Relaxed crystal structures

Mg5ZrPd6 (Immm), relaxed in r2SCAN:
{"group": "Immm", "cell": {"a": 4.577, "b": 6.321, "c": 13.556}, "sites": [["Mg", "2a", 0, 0, 0], ["Mg", "4i", 0, 0, 0.3313], ["Mg", "4j", 0.5, 0, 0.1669], ["Zr", "2d", 0.5, 0, 0.5], ["Pd", "4h", 0, 0.2521, 0.5], ["Pd", "8l", 0, 0.2513, 0.1657]]}

LaMgPd (P-62m), relaxed in PBEsol:
{"group": "P-62m", "cell": {"a": 7.631, "c": 4.128}, "sites": [["La", "3f", 0.4166, 0, 0], ["Mg", "3g", 0.7634, 0, 0.5], ["Pd", "1a", 0, 0, 0], ["Pd", "2d", "1/3", "2/3", 0.5]]}

Mg (P63/mmc), no spin, relaxed in r2SCAN:
{"group": "P6_3/mmc", "cell": {"a": 8.828, "c": 9.742}, "sites": [["Mg", "2a", 0, 0, 0], ["Mg", "6h", 0.5382, 0.0764, 0.25], ["Mg", "12k", 0.2051, 0.4102, 0.0318], ["Mg", "2c", "1/3", "2/3", 0.25], ["Mg", "6h", 0.8868, 0.7736, 0.25]]}

Mg (P63/mmc), no spin, relaxed in r2SCAN:
{"group": "P6_3/mmc", "cell": {"a": 3.18, "c": 5.155}, "sites": [["Mg", "2c", "1/3", "2/3", 0.25]]}
